Relaxed crystal structures

CaY12Zr2TcO24 (R-3), relaxed in r2SCAN:
{"group": "R-3", "cell": {"a": 9.489, "c": 22.311}, "sites": [["Tc", "3a", 0, 0, 0], ["Ca", "3b", 0, 0, 0.5], ["Zr", "6c", 0, 0, 0.2529], ["Y", "18f", 0.0414, 0.2652, 0.1459], ["Y", "18f", 0.0465, 0.2772, 0.6449], ["O", "18f", 0.0222, 0.2156, 0.0487], ["O", "18f", 0.0288, 0.2319, 0.548], ["O", "18f", 0.028, 0.1831, 0.3121], ["O", "18f", 0.0303, 0.184, 0.8071]]}

LaY12Zr2MoO24 (R-3), relaxed in r2SCAN:
{"group": "R-3", "cell": {"a": 9.589, "c": 22.214}, "sites": [["Mo", "3a", 0, 0, 0], ["La", "3b", 0, 0, 0.5], ["Zr", "6c", 0, 0, 0.2533], ["Y", "18f", 0.0351, 0.2529, 0.1436], ["Y", "18f", 0.041, 0.2693, 0.6441], ["O", "18f", 0.0262, 0.2208, 0.0445], ["O", "18f", 0.0322, 0.2473, 0.5451], ["O", "18f", 0.0301, 0.1843, 0.3115], ["O", "18f", 0.0327, 0.1852, 0.8054]]}

CaY12Zr2MoO24 (P-1), relaxed in r2SCAN:
{"group": "P-1", "cell": {"a": 9.213, "b": 9.284, "c": 9.233, "alpha": 62.64, "beta": 62.45, "gamma": 61.87}, "sites": [["Mo", "1a", 0, 0, 0], ["Ca", "1h", 0.5, 0.5, 0.5], ["Zr", "2i", 0.2509, 0.252, 0.2493], ["Y", "2i", 0.1912, 0.378, 0.8748], ["Y", "2i", 0.8791, 0.184, 0.3704], ["Y", "2i", 0.3666, 0.8812, 0.1883], ["Y", "2i", 0.6878, 0.8681, 0.3754], ["Y", "2i", 0.3726, 0.6914, 0.8763], ["Y", "2i", 0.8758, 0.3773, 0.6841], ["O", "2i", 0.0812, 0.2777, 0.7978], ["O", "2i", 0.8323, 0.0647, 0.239], ["O", "2i", 0.2321, 0.828, 0.0781], ["O", "2i", 0.5694, 0.7507, 0.3189], ["O", "2i", 0.3203, 0.5832, 0.747], ["O", "2i", 0.7524, 0.3137, 0.5758], ["O", "2i", 0.3402, 0.4643, 0.1257], ["O", "2i", 0.1277, 0.3408, 0.4596], ["O", "2i", 0.4671, 0.1284, 0.3383], ["O", "2i", 0.8374, 0.9609, 0.6234], ["O", "2i", 0.6195, 0.8392, 0.9631], ["O", "2i", 0.9624, 0.6326, 0.8407]]}

NaY11Zr3TcO24 (P1), relaxed in r2SCAN:
{"group": "P1", "cell": {"a": 9.231, "b": 9.242, "c": 9.244, "alpha": 61.91, "beta": 62.1, "gamma": 61.92}, "sites": [["Tc", "1a", 0.6719, 0.8686, 0.3789], ["Na", "1a", 0.4991, 0.5, 0.4998], ["Zr", "1a", -0.0029, -0.0017, 0.0019], ["Zr", "1a", 0.2542, 0.2535, 0.2527], ["Zr", "1a", 0.7457, 0.7507, 0.7407], ["Y", "1a", 0.189, 0.3721, 0.8791], ["Y", "1a", 0.8803, 0.1927, 0.3715], ["Y", "1a", 0.3715, 0.8796, 0.1909], ["Y", "1a", 0.8066, 0.6304, 0.1202], ["Y", "1a", 0.1212, 0.8074, 0.6286], ["Y", "1a", 0.6271, 0.1213, 0.8079], ["Y", "1a", 0.3713, 0.6836, 0.8774], ["Y", "1a", 0.8734, 0.3745, 0.6842], ["Y", "1a", 0.3158, 0.125, 0.6263], ["Y", "1a", 0.6294, 0.3115, 0.1275], ["Y", "1a", 0.1209, 0.6292, 0.3156], ["O", "1a", 0.0721, 0.2288, 0.8391], ["O", "1a", 0.8594, 0.0799, 0.216], ["O", "1a", 0.2292, 0.8444, 0.0701], ["O", "1a", 0.944, 0.7652, 0.142], ["O", "1a", 0.1562, 0.93, 0.7692], ["O", "1a", 0.7715, 0.1567, 0.9277], ["O", "1a", 0.5767, 0.7526, 0.3079], ["O", "1a", 0.3086, 0.5784, 0.7585], ["O", "1a", 0.7555, 0.31, 0.5807], ["O", "1a", 0.4185, 0.2442, 0.6909], ["O", "1a", 0.6897, 0.4197, 0.2439], ["O", "1a", 0.2399, 0.6922, 0.4199], ["O", "1a", 0.3407, 0.4702, 0.1337], ["O", "1a", 0.129, 0.3417, 0.4686], ["O", "1a", 0.4681, 0.1356, 0.3421], ["O", "1a", 0.6596, 0.5289, 0.87], ["O", "1a", 0.8703, 0.6551, 0.5333], ["O", "1a", 0.5204, 0.8691, 0.6768], ["O", "1a", 0.8374, 0.9605, 0.6202], ["O", "1a", 0.6213, 0.8378, 0.9578], ["O", "1a", 0.9584, 0.6202, 0.8354], ["O", "1a", 0.1659, 0.0408, 0.3806], ["O", "1a", 0.38, 0.1651, 0.0404], ["O", "1a", 0.0409, 0.3798, 0.1635]]}

NaY11Zr3TcO24 (P1), relaxed in r2SCANh:
{"group": "P1", "cell": {"a": 9.218, "b": 9.23, "c": 9.233, "alpha": 61.87, "beta": 62.06, "gamma": 61.9}, "sites": [["Tc", "1a", 0.6723, 0.8688, 0.3787], ["Na", "1a", 0.4994, 0.5003, 0.4999], ["Zr", "1a", -0.0027, -0.0016, 0.0019], ["Zr", "1a", 0.2542, 0.2536, 0.2528], ["Zr", "1a", 0.7457, 0.7505, 0.7412], ["Y", "1a", 0.1891, 0.3723, 0.879], ["Y", "1a", 0.88, 0.1926, 0.3716], ["Y", "1a", 0.3717, 0.8794, 0.1909], ["Y", "1a", 0.8066, 0.6303, 0.1206], ["Y", "1a", 0.1214, 0.8075, 0.6285], ["Y", "1a", 0.6271, 0.1215, 0.808], ["Y", "1a", 0.3713, 0.6837, 0.8774], ["Y", "1a", 0.8736, 0.3744, 0.6842], ["Y", "1a", 0.3161, 0.1251, 0.6263], ["Y", "1a", 0.6294, 0.3118, 0.1275], ["Y", "1a", 0.1209, 0.6292, 0.3158], ["O", "1a", 0.0722, 0.2287, 0.8392], ["O", "1a", 0.8593, 0.0799, 0.2158], ["O", "1a", 0.2291, 0.8445, 0.0701], ["O", "1a", 0.9436, 0.7656, 0.1425], ["O", "1a", 0.1562, 0.9301, 0.7694], ["O", "1a", 0.7717, 0.1566, 0.9278], ["O", "1a", 0.5767, 0.7524, 0.3076], ["O", "1a", 0.3086, 0.5786, 0.7586], ["O", "1a", 0.7559, 0.3098, 0.5808], ["O", "1a", 0.4185, 0.2441, 0.6912], ["O", "1a", 0.6899, 0.4195, 0.2438], ["O", "1a", 0.2397, 0.6925, 0.4199], ["O", "1a", 0.3405, 0.4703, 0.1337], ["O", "1a", 0.1291, 0.3416, 0.4685], ["O", "1a", 0.4677, 0.1364, 0.3421], ["O", "1a", 0.6596, 0.5291, 0.87], ["O", "1a", 0.8708, 0.6549, 0.5341], ["O", "1a", 0.5209, 0.869, 0.6766], ["O", "1a", 0.8372, 0.9604, 0.6204], ["O", "1a", 0.6215, 0.8378, 0.9577], ["O", "1a", 0.9584, 0.6204, 0.8357], ["O", "1a", 0.166, 0.041, 0.3804], ["O", "1a", 0.3799, 0.1653, 0.0406], ["O", "1a", 0.0411, 0.3797, 0.1636]]}

NaY12Zr2MoO24 (R-3), relaxed in r2SCAN:
{"group": "R-3", "cell": {"a": 9.498, "c": 22.255}, "sites": [["Mo", "3a", 0, 0, 0], ["Na", "3b", 0, 0, 0.5], ["Zr", "6c", 0, 0, 0.2531], ["Y", "18f", 0.0443, 0.2677, 0.1467], ["Y", "18f", 0.0427, 0.2737, 0.6443], ["O", "18f", 0.0223, 0.2087, 0.0474], ["O", "18f", 0.0301, 0.2398, 0.5486], ["O", "18f", 0.0275, 0.1825, 0.3137], ["O", "18f", 0.0312, 0.185, 0.8054]]}

NaY11Zr3TcO24 (P1), relaxed in r2SCAN:
{"group": "P1", "cell": {"a": 8.956, "b": 8.972, "c": 8.975, "alpha": 64.94, "beta": 65.11, "gamma": 65.15}, "sites": [["Na", "1a", -0.0004, -0.0002, -0.0003], ["Y", "1a", 0.0701, 0.769, 0.5687], ["Y", "1a", 0.0776, 0.5832, 0.2473], ["Y", "1a", 0.1921, 0.3833, 0.8787], ["Y", "1a", 0.3134, 0.9897, 0.1747], ["Y", "1a", 0.3206, 0.1899, 0.4895], ["Y", "1a", 0.3814, 0.7604, 0.768], ["Y", "1a", 0.5001, 0.5099, 0.4758], ["Y", "1a", 0.5736, 0.2709, 0.0656], ["Y", "1a", 0.5775, 0.0752, 0.7479], ["Y", "1a", 0.7904, 0.6857, 0.0046], ["Y", "1a", 0.8121, 0.5096, 0.6822], ["Zr", "1a", 0.6924, 0.8805, 0.3689], ["Zr", "1a", 0.8874, 0.2513, 0.2543], ["Zr", "1a", 0.946, 0.1358, 0.6341], ["Tc", "1a", 0.4439, 0.6269, 0.1251], ["O", "1a", 0.0122, 0.454, 0.1269], ["O", "1a", 0.0342, 0.3538, 0.5062], ["O", "1a", 0.0576, 0.0564, 0.4014], ["O", "1a", 0.0942, 0.1585, 0.0607], ["O", "1a", 0.1736, 0.0019, 0.6833], ["O", "1a", 0.2245, 0.7522, 0.0361], ["O", "1a", 0.2775, 0.6181, 0.7044], ["O", "1a", 0.3045, 0.7196, 0.3476], ["O", "1a", 0.3514, 0.4062, 0.2495], ["O", "1a", 0.3677, 0.3008, 0.6358], ["O", "1a", 0.4307, 0.2109, 0.9565], ["O", "1a", 0.4679, 0.0338, 0.2923], ["O", "1a", 0.5238, 0.856, 0.9835], ["O", "1a", 0.5355, 0.9597, 0.6], ["O", "1a", 0.5762, 0.5446, 0.9008], ["O", "1a", 0.6147, 0.6563, 0.5289], ["O", "1a", 0.6757, 0.474, 0.2083], ["O", "1a", 0.7375, 0.2587, 0.5212], ["O", "1a", 0.7584, 0.1167, 0.2378], ["O", "1a", 0.8075, 0.2323, 0.8344], ["O", "1a", 0.8307, 0.7919, 0.162], ["O", "1a", 0.8539, 0.9197, 0.752], ["O", "1a", 0.9173, 0.7294, 0.4525], ["O", "1a", 0.9556, 0.5603, 0.7916]]}
